Relaxed structures from a DFT study of a Si vacancy near the interface of SiO2 on Si(110)

They can include metastable forms and reference structures, such as a clean host or a free molecule. Learned potentials proposed many of the starting structures, and made any amorphous part.

A periodic cell (H12O146Si303, charge +2), relaxed in HSE06:
461
Lattice="10.8886 11.5491 0 -10.8886 11.5491 0 -0.1241 0.8352 31.0585" pbc="T T T"
Si 1.55 4.094 0.544
Si -9.365 11.869 0.621
Si 1.527 15.641 0.56
Si -2.932 17.646 0.623
Si -2.93 6.088 0.671
Si 2.878 6.059 0.672
Si 1.442 7.9 0.689
Si -8.148 9.873 0.734
Si 2.728 9.868 0.737
Si 1.512 11.865 0.653
Si -2.952 13.725 0.652
Si 7.929 13.723 0.666
Si 2.867 17.596 0.699
Si 1.451 19.457 0.683
Si 6.684 8.051 0.833
Si -2.823 9.93 0.829
Si 8.069 9.944 0.797
Si -7.961 13.749 0.795
Si 2.913 13.751 0.807
Si -4.203 8.038 0.891
Si -4.249 11.772 0.859
Si 6.632 11.774 0.871
Si -4.21 15.695 0.859
Si 6.673 15.691 0.885
Si 0.039 4.122 2.438
Si -1.37 17.597 2.443
Si 0.018 0.301 2.492
Si -1.374 2.207 2.455
Si -1.365 6.041 2.472
Si 0.012 11.849 2.523
Si -1.38 13.754 2.463
Si 0.027 15.672 2.455
Si -0.006 7.96 2.565
Si -1.344 9.909 2.64
Si -0.002 19.511 2.555
Si -1.341 21.46 2.611
Si 4.082 6.047 2.695
Si -6.886 9.888 2.722
Si 3.998 9.884 2.718
Si 4.067 17.591 2.724
Si -5.509 7.993 2.807
Si 5.392 8 2.766
Si -5.53 11.801 2.79
Si 5.345 11.802 2.795
Si -6.815 13.759 2.811
Si 4.058 13.759 2.825
Si -5.478 15.677 2.793
Si 5.399 15.674 2.815
Si 1.294 4.131 4.477
Si -2.699 6.042 4.476
Si 1.3 7.963 4.54
Si -9.592 11.833 4.507
Si 1.293 11.83 4.532
Si -2.7 13.747 4.474
Si 8.189 13.749 4.464
Si 1.284 15.679 4.498
Si -2.695 17.596 4.454
Si 1.299 19.516 4.537
Si 2.66 6.047 4.553
Si -4.059 7.968 4.625
Si 6.835 7.974 4.592
Si -8.253 9.9 4.596
Si -2.705 9.897 4.576
Si 2.634 9.896 4.596
Si 8.188 9.903 4.551
Si -4.06 11.819 4.597
Si 6.825 11.822 4.593
Si -8.251 13.757 4.624
Si 2.63 13.757 4.642
Si -4.043 15.676 4.604
Si 6.838 15.672 4.622
Si 2.65 17.595 4.58
Si -1.387 2.199 6.426
Si -0.036 4.127 6.427
Si -1.391 6.048 6.441
Si -1.384 13.743 6.443
Si -1.388 17.601 6.423
Si -0.033 0.277 6.454
Si 4.062 6.045 6.455
Si -5.468 7.967 6.513
Si -0.033 7.964 6.479
Si 5.427 7.971 6.481
Si -6.831 9.898 6.482
Si -1.382 9.891 6.51
Si 4.057 9.899 6.476
Si -5.464 11.825 6.487
Si -0.036 11.818 6.48
Si 5.423 11.827 6.487
Si -6.829 13.752 6.496
Si 4.053 13.751 6.511
Si -5.456 15.672 6.483
Si -0.04 15.675 6.452
Si 5.427 15.67 6.506
Si 4.053 17.59 6.481
Si -0.034 19.52 6.472
Si -1.38 21.449 6.486
Si -2.757 17.6 8.346
Si 1.338 4.125 8.354
Si -2.763 6.047 8.367
Si 2.706 6.046 8.38
Si -4.127 7.966 8.444
Si 1.345 7.969 8.392
Si 6.773 7.974 8.408
Si -8.185 9.896 8.408
Si -2.763 9.887 8.417
Si 2.705 9.894 8.405
Si 8.128 9.9 8.392
Si -9.544 11.823 8.376
Si -4.114 11.817 8.408
Si 1.339 11.816 8.403
Si 6.77 11.827 8.407
Si -8.188 13.749 8.407
Si -2.757 13.742 8.374
Si 2.696 13.744 8.426
Si 8.132 13.749 8.355
Si -4.108 15.671 8.397
Si 1.335 15.667 8.386
Si 6.77 15.67 8.424
Si 2.699 17.591 8.408
Si 1.346 19.519 8.386
Si -1.391 2.2 10.274
Si -0.035 4.129 10.271
Si -1.398 6.052 10.283
Si 4.062 6.051 10.307
Si -0.025 7.967 10.314
Si 5.42 7.976 10.334
Si -6.836 9.887 10.343
Si -1.397 9.879 10.333
Si 4.058 9.898 10.332
Si -10.918 11.824 10.294
Si -5.48 11.811 10.319
Si -0.029 11.8 10.335
Si 5.41 11.825 10.327
Si -6.833 13.742 10.33
Si -1.373 13.735 10.296
Si 4.045 13.747 10.347
Si -5.476 15.668 10.302
Si -0.026 15.671 10.322
Si 5.41 15.668 10.344
Si -1.376 17.598 10.255
Si 4.048 17.588 10.341
Si -0.022 19.526 10.304
Si -1.385 21.45 10.299
Si -5.48 7.962 10.376
Si 1.32 4.136 12.198
Si -2.749 6.047 12.215
Si 2.683 6.057 12.208
Si 1.325 7.978 12.249
Si 6.809 7.982 12.242
Si 8.155 9.913 12.224
Si -9.57 11.811 12.231
Si -4.104 11.776 12.227
Si 6.777 11.827 12.235
Si -8.229 13.744 12.221
Si -2.777 13.717 12.208
Si 8.138 13.751 12.199
Si -4.094 15.672 12.2
Si -2.733 17.598 12.169
Si 1.334 19.519 12.238
Si -4.14 7.95 12.322
Si -8.2 9.898 12.264
Si -2.743 9.855 12.271
Si 2.697 9.892 12.254
Si 1.325 11.806 12.274
Si 2.668 13.741 12.257
Si 1.317 15.671 12.276
Si 6.774 15.675 12.254
Si 2.686 17.591 12.264
Si -5.545 15.669 14.036
Si -1.368 2.203 14.095
Si -0.023 4.128 14.125
Si -1.395 6.057 14.13
Si 4.057 6.09 14.116
Si 5.427 7.99 14.147
Si -5.509 11.805 14.098
Si 5.404 11.843 14.148
Si -6.847 13.721 14.118
Si -1.319 13.696 14.114
Si -1.359 17.617 14.071
Si 0 7.95 14.203
Si -6.871 9.875 14.222
Si -1.386 9.857 14.201
Si 4.069 9.897 14.172
Si 0.01 11.753 14.243
Si 4.037 13.751 14.155
Si -0.042 15.656 14.227
Si 5.394 15.662 14.168
Si 3.999 17.567 14.219
Si -0.02 19.548 14.164
Si -1.386 21.46 14.154
Si -0.013 23.383 14.172
Si -5.511 7.958 14.278
Si -3.038 13.721 15.634
Si -2.89 17.621 15.83
Si 1.467 4.1 15.953
Si -2.832 6.065 15.989
Si 8.075 9.941 16.023
Si 6.783 11.885 16.041
Si 8.212 13.775 16.023
Si -4.198 15.69 15.955
Si 2.76 6.027 16.058
Si 2.748 9.82 16.118
Si -2.748 9.91 16.122
Si -4.18 11.756 16.058
Si -9.548 11.855 16.116
Si -8.094 13.723 16.093
Si 2.745 13.704 16.108
Si 6.769 15.655 16.066
Si 2.575 17.489 16.124
Si 1.326 19.51 16.099
Si 1.339 7.929 16.16
Si 6.667 8.048 16.166
Si -8.208 9.902 16.183
Si 1.431 11.748 16.152
Si 1.213 15.517 16.237
Si -4.189 8.001 16.253
Si -1.774 18.157 17.724
Si 0.171 4.254 17.84
Si -1.396 5.995 17.793
Si -1.255 2.393 17.92
Si -1.494 21.634 17.928
Si 4.102 5.935 18.003
Si -0.193 8.015 17.979
Si -1.355 10.107 18.019
Si -5.452 11.775 18.037
Si 5.475 11.798 17.987
Si -6.714 13.747 18.035
Si 4.131 13.721 18.026
Si -5.308 15.63 17.995
Si 5.45 15.661 18.029
Si 3.96 17.489 18.002
Si -0.115 19.692 17.961
Si -0.031 23.448 18.047
Si 4.017 9.972 18.113
Si -5.65 7.902 18.204
Si 5.279 7.938 18.161
Si -6.918 9.953 18.195
Si 0.406 11.724 18.281
Si 0.096 14.931 18.326
O -1.507 15.314 18.403
O 0.108 13.331 18.588
O -2.288 5.554 19.113
O 8.589 14.357 19.12
O -4.083 15.583 19.12
O -2.369 17.617 19.12
H 3.244 13.703 19.228
H -7.6 13.808 19.232
O 0.991 4.395 19.27
O 8.545 10.127 19.333
O -4.41 11.691 19.298
O 6.435 11.711 19.317
O 2.969 17.373 19.304
O 3.195 5.82 19.357
O -2.275 10.14 19.381
O -10.054 11.61 19.412
O 6.377 15.723 19.391
Si -2.565 16.015 19.434
O 3.11 10.31 19.455
O 0.88 15.738 19.493
O -4.854 7.627 19.629
O 6.112 7.684 19.566
O -7.792 10.298 19.556
Si -2.926 4.186 19.708
Si 1.669 10.723 20.117
Si 1.918 5.334 20.213
Si 0.297 7.951 20.259
Si -3.425 10.842 20.261
Si 7.434 10.864 20.255
Si 1.812 16.825 20.27
Si 0.224 19.487 20.283
Si -9.153 10.662 20.374
O 1.13 6.638 20.729
O 1.02 9.344 20.664
O 0.908 18.086 20.715
O 1.045 20.796 20.737
H -1.011 7.916 20.932
O -2.153 15.741 20.945
H -1.119 19.551 20.868
Si -4.785 8.174 21.147
Si 6.124 8.183 21.102
O -4.207 9.682 21.059
O 6.672 9.702 21.072
O -2.579 4.164 21.254
O -2.799 11.9 21.301
O 8.085 11.901 21.298
O 1.732 11.675 21.421
O 2.388 4.494 21.489
O 2.457 16.162 21.567
O 4.64 8.189 21.748
O -6.257 8.242 21.821
O -8.992 11.436 21.762
O -3.884 18.745 22.045
O -3.907 7.207 22.115
O -6.016 15.486 22.222
O 3.004 13.688 22.278
O -7.866 13.627 22.351
O 4.915 15.507 22.37
Si -7.595 15.208 22.505
Si -2.066 16.177 22.505
Si 3.321 15.243 22.553
Si -2.171 4.608 22.732
O -4.336 13.544 22.709
O -1.655 17.741 22.676
O -1.706 6.165 22.818
Si -3.228 12.383 22.787
Si 7.683 12.375 22.796
Si 1.972 12.55 22.773
O 6.595 13.558 22.784
Si -8.855 12.509 22.965
Si -4.824 14.992 23.211
O -0.945 15.28 23.206
O -3.536 15.966 23.155
Si -2.761 18.797 23.233
O -0.954 3.704 23.252
Si -2.788 7.273 23.308
O 0.666 1.671 23.446
Si -6.443 8.341 23.431
Si 4.443 8.306 23.355
O 0.629 13.232 23.358
Si 6.066 14.956 23.383
O -2.473 20.391 23.424
O -2.481 8.868 23.458
O 6.999 11.136 23.535
O -3.903 11.154 23.546
O -3.548 4.385 23.571
O 9.002 12.811 23.586
O -1.935 12.873 23.583
O 3.195 9.243 23.69
O -7.678 9.29 23.79
Si -0.713 2.282 23.989
O 4.105 6.843 23.972
O 5.822 8.888 23.987
O 2.614 11.71 23.996
Si -0.721 13.858 23.951
O 4.107 18.415 24.022
O 2.966 4.027 24.051
O -5.062 8.914 24.065
O 2.924 15.544 24.094
Si -3.663 9.719 24.209
Si 7.221 9.687 24.167
O -8.226 11.773 24.26
O 0.773 10.023 24.554
O 0.791 21.61 24.646
Si 2.367 10.246 24.651
O -5.456 14.952 24.711
H 0.344 9.197 24.774
Si -8.503 10.263 24.787
O 5.348 14.806 24.833
O -3.012 18.32 24.775
H 0.363 20.762 24.757
O -3.044 6.85 24.867
Si -6.914 15.369 25.311
Si 3.906 15.32 25.371
Si 3.614 6.705 25.516
O -0.792 2.532 25.589
O 2.012 6.943 25.648
O -0.762 14.097 25.555
Si 3.605 18.23 25.556
O 7.59 9.903 25.72
O 2.002 18.475 25.66
O -3.277 9.965 25.752
O -0.589 7.161 25.943
O -0.594 18.681 25.929
O 4.039 5.248 26.073
Si -2.066 6.48 26.11
O -1.825 16.41 26.129
O 4.011 16.763 26.101
Si -2.073 18 26.063
O -1.808 4.887 26.155
O 2.9 10.07 26.18
H 6.726 12.263 26.214
O 4.372 7.88 26.309
O -8.003 10.023 26.31
H -4.233 12.27 26.314
O -7.482 14.225 26.29
O 3.289 14.201 26.337
O -6.531 7.828 26.392
Si 0.822 7.038 26.736
Si 6.799 10.902 26.741
Si 0.807 18.571 26.742
Si -1.418 3.443 26.771
Si -4.11 10.897 26.802
Si -1.411 14.978 26.752
O 5.324 10.312 26.936
Si 4.082 9.315 27.004
O -5.556 10.245 26.984
Si -6.805 9.262 27.088
O -2.735 14.34 27.441
O -2.785 18.577 27.39
O -2.744 7.038 27.46
O 8.143 14.362 27.458
O 1.387 12.85 27.62
O -9.449 12.86 27.561
O 0.887 5.778 27.71
O 1.035 8.324 27.677
Si -8.167 13.835 27.696
O 0.88 17.317 27.724
O 1.011 19.858 27.678
Si 2.665 13.82 27.764
O -0.372 3.581 27.997
O -0.384 15.13 27.992
O -3.383 10.87 28.241
O 7.53 10.901 28.179
O 2.229 3.646 28.429
O -1.005 12.02 28.396
O 9.922 12.042 28.352
O -1.178 9.423 28.525
O 2.194 15.181 28.508
O -1.177 20.998 28.524
Si 0.839 4.452 28.601
O -7.022 8.889 28.65
O 3.871 8.92 28.567
O -7.106 13.042 28.627
Si 0.809 16.002 28.63
O -3.514 4.961 28.747
Si -10.286 12.13 28.737
O 3.752 13.034 28.667
O -3.508 16.506 28.71
Si -3.469 6.556 28.815
Si 0.559 12.114 28.791
Si -3.414 14.912 28.799
Si 7.456 14.916 28.816
Si -3.489 18.104 28.762
O -4.997 18.69 28.842
O -4.975 7.147 28.892
Si 0.384 9.178 28.868
Si -1.941 10.796 28.911
Si 8.962 10.839 28.875
O -4.93 14.391 28.896
O 5.937 14.394 28.901
Si 0.386 20.743 28.858
O 1.157 22.166 28.909
O 1.136 10.61 28.952
Si 4.75 8.017 29.593
Si -6.127 7.989 29.66
Si -6.066 13.61 29.718
Si 4.811 13.612 29.736
O -2.598 6.986 30.125
O -2.565 14.494 30.126
O 8.305 14.483 30.137
O -2.616 18.543 30.07
O 0.618 4.821 30.158
O -10.147 12.879 30.169
O 0.69 12.869 30.219
O 0.57 16.384 30.183
O 0.507 8.497 30.324
O 0.51 20.075 30.32
O 3.741 7.042 30.408
O -2.049 10.863 30.515
O 8.825 10.933 30.476
O 3.765 18.541 30.458
O 5.516 9.002 30.618
O -5.358 12.447 30.585
O 5.528 12.45 30.595
O -5.38 8.985 30.685
H -7.322 10.708 30.659
H 3.549 10.708 30.657
O -6.88 14.583 30.72
O 4.006 14.586 30.746
H -5.303 16.577 30.794
H 5.586 16.58 30.817

A periodic cell (H12O146Si303, charge +1, net moment 1 μB), relaxed in HSE06:
461
Lattice="10.8886 11.5491 0 -10.8886 11.5491 0 -0.1241 0.8352 31.0585" pbc="T T T"
Si 1.548 4.094 0.544
Si -9.366 11.869 0.623
Si -2.952 13.725 0.65
Si 1.526 15.641 0.559
Si -2.933 17.645 0.625
Si -2.93 6.087 0.67
Si 2.878 6.058 0.673
Si 1.441 7.9 0.689
Si -8.149 9.872 0.735
Si 2.729 9.868 0.738
Si 1.512 11.865 0.653
Si 7.93 13.723 0.665
Si 2.866 17.597 0.698
Si 1.449 19.457 0.684
Si 6.683 8.05 0.835
Si -2.823 9.93 0.829
Si 8.068 9.942 0.799
Si -7.962 13.749 0.795
Si 2.913 13.752 0.807
Si -4.203 8.038 0.89
Si -4.25 11.772 0.857
Si 6.632 11.773 0.871
Si -4.211 15.694 0.859
Si 6.672 15.691 0.885
Si 0.038 4.122 2.439
Si -1.372 17.596 2.445
Si 0.016 0.3 2.494
Si -1.375 2.206 2.455
Si -1.366 6.041 2.472
Si 0.013 11.848 2.522
Si -1.38 13.753 2.458
Si 0.027 15.671 2.454
Si -0.006 7.959 2.564
Si -1.345 9.909 2.639
Si -0.003 19.509 2.555
Si -1.343 21.459 2.613
Si 4.08 6.046 2.696
Si -6.886 9.887 2.722
Si 3.998 9.883 2.718
Si 4.066 17.59 2.723
Si -5.509 7.992 2.806
Si 5.391 7.998 2.768
Si -5.531 11.8 2.788
Si 5.345 11.801 2.795
Si -6.817 13.758 2.811
Si 4.058 13.758 2.825
Si -5.479 15.676 2.794
Si 5.399 15.673 2.815
Si 1.293 4.129 4.477
Si -2.699 6.041 4.477
Si 1.299 7.962 4.541
Si -9.593 11.831 4.508
Si 1.293 11.828 4.531
Si -2.7 13.745 4.467
Si 8.188 13.748 4.465
Si 1.284 15.677 4.498
Si -2.695 17.593 4.456
Si 1.298 19.514 4.537
Si 2.659 6.046 4.554
Si -4.059 7.967 4.625
Si 6.835 7.972 4.594
Si -8.254 9.898 4.597
Si -2.705 9.896 4.576
Si 2.635 9.895 4.597
Si 8.187 9.901 4.553
Si -4.062 11.818 4.596
Si 6.825 11.82 4.594
Si -8.251 13.755 4.625
Si 2.63 13.755 4.642
Si -4.045 15.673 4.605
Si 6.837 15.671 4.623
Si 2.65 17.593 4.58
Si -1.387 2.197 6.428
Si -0.036 4.125 6.429
Si -1.391 6.047 6.442
Si -1.386 13.74 6.433
Si -1.389 17.597 6.427
Si -0.033 0.275 6.456
Si 4.061 6.042 6.457
Si -5.468 7.965 6.514
Si -0.033 7.963 6.481
Si 5.427 7.968 6.484
Si -6.833 9.896 6.482
Si -1.383 9.89 6.511
Si 4.058 9.896 6.477
Si -5.465 11.823 6.488
Si -0.036 11.817 6.478
Si 5.423 11.825 6.488
Si -6.83 13.75 6.497
Si 4.053 13.749 6.512
Si -5.457 15.67 6.485
Si -0.04 15.672 6.452
Si 5.427 15.669 6.507
Si 4.053 17.588 6.482
Si -0.034 19.516 6.474
Si -1.38 21.446 6.489
Si 1.339 4.122 8.355
Si -2.763 6.046 8.369
Si 2.707 6.043 8.383
Si -4.127 7.965 8.445
Si 1.346 7.966 8.394
Si 6.773 7.969 8.411
Si -8.185 9.893 8.41
Si -2.764 9.887 8.419
Si 2.706 9.891 8.405
Si 8.128 9.896 8.395
Si -9.544 11.821 8.378
Si -4.117 11.816 8.41
Si 1.339 11.812 8.403
Si 6.771 11.824 8.409
Si -8.187 13.746 8.41
Si -2.754 13.739 8.36
Si 2.694 13.741 8.426
Si 8.132 13.747 8.357
Si -4.111 15.665 8.399
Si 1.334 15.665 8.388
Si 6.771 15.669 8.425
Si -2.759 17.593 8.35
Si 2.699 17.588 8.409
Si 1.345 19.516 8.387
Si -1.389 2.198 10.275
Si -0.033 4.126 10.275
Si -1.396 6.05 10.285
Si 4.064 6.044 10.31
Si -0.026 7.967 10.315
Si 5.422 7.97 10.338
Si -6.836 9.886 10.345
Si -1.399 9.879 10.337
Si 4.059 9.893 10.334
Si -10.917 11.82 10.297
Si -5.475 11.808 10.328
Si -0.031 11.801 10.331
Si 5.41 11.822 10.328
Si -6.832 13.738 10.332
Si -1.385 13.73 10.282
Si 4.044 13.744 10.348
Si -5.47 15.662 10.311
Si -0.03 15.661 10.32
Si 5.41 15.665 10.344
Si -1.38 17.589 10.26
Si 4.047 17.586 10.344
Si -0.027 19.517 10.304
Si -1.384 21.445 10.301
Si -5.48 7.96 10.378
Si 1.326 4.13 12.199
Si -2.75 6.046 12.216
Si 2.686 6.055 12.214
Si 1.326 7.973 12.249
Si 6.812 7.973 12.246
Si 8.155 9.906 12.226
Si -9.565 11.809 12.23
Si -4.103 11.785 12.235
Si 6.779 11.822 12.235
Si -8.22 13.74 12.229
Si -2.747 13.711 12.203
Si 8.138 13.748 12.2
Si -4.088 15.653 12.207
Si -2.734 17.585 12.178
Si 1.328 19.512 12.235
Si -4.138 7.952 12.323
Si -8.207 9.886 12.262
Si -2.745 9.862 12.276
Si 2.694 9.891 12.253
Si 1.319 11.803 12.274
Si 2.663 13.737 12.254
Si 1.308 15.664 12.28
Si 6.775 15.673 12.254
Si 2.68 17.583 12.264
Si -1.364 2.2 14.094
Si -0.019 4.127 14.124
Si -1.391 6.057 14.128
Si 4.072 6.069 14.113
Si -5.499 11.79 14.121
Si 5.402 11.839 14.146
Si -6.829 13.715 14.118
Si -1.38 13.691 14.123
Si -5.514 15.66 14.066
Si -1.36 17.599 14.085
Si -0.004 7.956 14.2
Si 5.426 7.981 14.15
Si -6.872 9.879 14.209
Si -1.385 9.868 14.207
Si 4.069 9.89 14.172
Si -0.006 11.781 14.234
Si 4.035 13.747 14.151
Si -0.058 15.621 14.224
Si 5.391 15.658 14.165
Si 3.998 17.565 14.218
Si -0.026 19.534 14.163
Si -1.382 21.454 14.154
Si -0.011 23.379 14.171
Si -5.516 7.958 14.275
Si -2.903 17.585 15.841
Si 1.476 4.096 15.95
Si -2.826 13.703 15.928
Si -2.834 6.066 15.984
Si 8.073 9.933 16.02
Si -4.162 11.8 16.039
Si 6.785 11.88 16.037
Si 8.212 13.771 16.02
Si -4.153 15.614 15.951
Si 2.766 6.026 16.051
Si 2.738 9.826 16.113
Si -2.767 9.929 16.119
Si 1.417 11.753 16.142
Si -9.539 11.856 16.112
Si -8.08 13.722 16.091
Si 2.741 13.702 16.104
Si 6.772 15.653 16.06
Si 2.572 17.484 16.124
Si 1.327 19.508 16.094
Si 1.341 7.926 16.154
Si -4.183 8.005 16.243
Si 6.674 8.033 16.166
Si -8.205 9.897 16.172
Si 1.209 15.514 16.23
Si -1.787 18.155 17.723
Si 0.173 4.257 17.831
Si -1.394 5.999 17.786
Si -1.25 2.394 17.914
Si -1.492 21.634 17.921
Si 4.111 5.923 17.994
Si -0.195 8.024 17.969
Si -1.362 10.116 18.007
Si -5.434 11.77 18.011
Si 5.474 11.795 17.98
Si -6.698 13.745 18.033
Si 4.134 13.72 18.017
Si -5.287 15.63 17.973
Si 5.451 15.661 18.02
Si 3.967 17.495 17.995
Si -0.12 19.688 17.951
Si -0.028 23.447 18.038
Si 4.013 9.971 18.104
Si -5.646 7.909 18.19
Si 5.273 7.935 18.153
Si -6.913 9.962 18.181
Si 0.395 11.736 18.275
Si 0.112 14.94 18.328
O -1.466 15.385 18.439
O 0.106 13.341 18.601
O -2.283 5.555 19.11
O 8.597 14.357 19.12
O -4.076 15.592 19.122
O -2.395 17.654 19.132
H 3.252 13.7 19.223
H -7.593 13.804 19.225
O 0.987 4.399 19.267
O 8.548 10.131 19.33
O -4.423 11.684 19.304
O 6.431 11.708 19.315
O 2.994 17.393 19.315
O 3.201 5.814 19.351
O -2.274 10.141 19.378
O 3.108 10.318 19.449
O -10.057 11.608 19.41
O 6.381 15.721 19.384
Si -2.567 16.047 19.442
O -7.792 10.295 19.547
O 0.933 15.722 19.491
O -4.852 7.634 19.621
O 6.098 7.69 19.568
Si -2.923 4.186 19.7
Si 1.664 10.732 20.105
Si 1.921 5.338 20.202
Si 0.302 7.956 20.246
Si 7.435 10.864 20.248
Si -3.427 10.843 20.253
Si 1.832 16.833 20.266
Si 0.226 19.487 20.269
Si -9.15 10.66 20.364
O 1.138 6.646 20.721
O 1.02 9.351 20.657
O 0.907 18.083 20.702
O 1.048 20.794 20.734
H -1.003 7.917 20.928
H -1.113 19.55 20.865
O -2.165 15.765 20.956
Si -4.781 8.176 21.138
Si 6.121 8.188 21.1
O -4.196 9.681 21.067
O 6.679 9.704 21.076
O -2.586 4.166 21.25
O -2.801 11.901 21.298
O 8.082 11.903 21.295
O 1.735 11.677 21.419
O 2.386 4.498 21.485
O 2.47 16.187 21.579
O -6.253 8.243 21.818
O 4.639 8.202 21.752
O -8.989 11.434 21.755
O -3.908 7.206 22.112
O -3.891 18.751 22.052
O -6.016 15.491 22.226
O 3.001 13.698 22.276
O -7.865 13.63 22.35
O 4.919 15.512 22.376
Si -7.596 15.213 22.499
Si -2.07 16.187 22.514
Si 3.324 15.252 22.553
Si -2.169 4.609 22.725
O -4.338 13.547 22.712
O -1.657 17.75 22.694
O -1.704 6.165 22.817
Si -3.229 12.386 22.781
Si 7.683 12.378 22.791
Si 1.971 12.555 22.766
O 6.595 13.56 22.784
Si -8.855 12.508 22.955
O -0.951 3.705 23.244
Si -4.825 14.995 23.213
O -0.946 15.288 23.21
O -3.537 15.969 23.173
Si -2.768 18.805 23.238
Si -2.788 7.273 23.302
O 0.666 1.668 23.441
Si -6.439 8.341 23.425
Si 4.441 8.314 23.356
O 0.629 13.237 23.357
Si 6.07 14.959 23.385
O -2.478 20.398 23.43
O -2.478 8.868 23.457
O 6.996 11.144 23.538
O -3.898 11.158 23.549
O -3.541 4.384 23.574
O 9.001 12.813 23.583
O -1.935 12.878 23.579
O 3.19 9.247 23.695
O -7.675 9.288 23.788
Si -0.722 13.863 23.946
Si -0.712 2.283 23.982
O 2.962 4.031 24.046
O 4.105 6.849 23.972
O 5.816 8.899 23.996
O 2.614 11.719 23.995
O 4.111 18.416 24.021
O -5.061 8.916 24.064
O 2.928 15.546 24.098
Si -3.661 9.72 24.204
Si 7.217 9.695 24.17
O -8.227 11.773 24.254
O 0.772 10.034 24.563
O 0.792 21.605 24.645
H 0.35 9.195 24.747
Si 2.367 10.256 24.651
O -5.461 14.951 24.714
H 0.372 20.75 24.72
Si -8.501 10.263 24.781
O 5.355 14.81 24.837
O -3.021 18.332 24.782
O -3.047 6.85 24.863
Si -6.92 15.371 25.307
Si 3.911 15.322 25.372
Si 3.61 6.708 25.513
O -0.791 2.535 25.583
O 2.007 6.945 25.643
O -0.764 14.099 25.553
Si 3.607 18.232 25.554
O 7.589 9.912 25.723
O -3.276 9.962 25.75
O 2.003 18.477 25.658
O -0.592 7.163 25.941
O -0.595 18.683 25.927
O 4.032 5.25 26.071
Si -2.07 6.481 26.105
O -1.827 16.414 26.129
O 4.013 16.767 26.103
Si -2.075 18.006 26.063
O -1.81 4.888 26.153
O 2.902 10.08 26.181
H 6.717 12.268 26.222
O 4.363 7.882 26.312
O -8.002 10.027 26.306
H -4.226 12.269 26.31
O -7.491 14.229 26.286
O 3.296 14.203 26.34
O -6.531 7.831 26.391
Si 0.819 7.04 26.733
Si 6.796 10.906 26.746
Si -1.413 14.981 26.748
Si 0.808 18.573 26.739
Si -1.419 3.444 26.766
Si -4.107 10.896 26.797
O 5.325 10.311 26.943
Si 4.078 9.318 27.006
O -5.556 10.25 26.979
Si -6.804 9.266 27.084
O -2.737 14.344 27.438
O -2.781 18.581 27.394
O -2.748 7.039 27.457
O 8.143 14.362 27.455
O -9.452 12.862 27.561
O 1.387 12.852 27.618
O 0.885 5.78 27.708
O 1.035 8.325 27.674
Si -8.17 13.837 27.694
O 0.881 17.318 27.721
O 1.011 19.858 27.678
Si 2.666 13.822 27.763
O -0.373 3.582 27.993
O -0.386 15.133 27.989
O -3.382 10.868 28.237
O 7.529 10.905 28.183
O 2.227 3.648 28.427
O -1.004 12.02 28.394
O 9.921 12.043 28.354
O -1.177 9.423 28.524
O 2.193 15.182 28.507
O -1.176 20.999 28.522
Si 0.837 4.454 28.599
O -7.021 8.894 28.646
O 3.867 8.922 28.569
O -7.107 13.044 28.622
Si 0.808 16.004 28.628
O -3.518 4.961 28.742
Si -10.286 12.131 28.737
O 3.75 13.034 28.668
O -3.512 16.508 28.707
Si -3.472 6.556 28.812
O 5.89 7.145 28.84
Si 0.56 12.115 28.789
Si -3.417 14.915 28.796
Si 7.455 14.915 28.813
Si -3.49 18.106 28.764
O -4.977 7.147 28.889
Si 0.386 9.179 28.866
O 1.137 10.611 28.947
Si -1.941 10.797 28.909
Si 8.962 10.839 28.877
O -4.933 14.394 28.892
O 5.937 14.392 28.897
Si 0.385 20.744 28.857
O 1.157 22.167 28.906
Si 4.749 8.019 29.594
Si -6.128 7.992 29.657
Si -6.067 13.612 29.716
Si 4.811 13.612 29.737
O -2.6 6.984 30.122
O -2.567 14.495 30.121
O 8.304 14.485 30.135
O -2.618 18.543 30.072
O 0.615 4.823 30.156
O -10.147 12.879 30.169
O 0.691 12.868 30.217
O 0.57 16.386 30.18
O 0.508 8.499 30.322
O 0.509 20.076 30.319
O 3.741 7.042 30.407
O -2.05 10.863 30.513
O 8.827 10.93 30.478
O 3.762 18.546 30.454
O 5.516 9.003 30.618
O -5.358 12.449 30.581
O 5.528 12.449 30.594
O -5.378 8.987 30.681
H -7.326 10.708 30.658
H 3.547 10.707 30.656
O -6.884 14.583 30.717
O 4.006 14.587 30.744
H -5.302 16.577 30.792
H 5.587 16.581 30.815
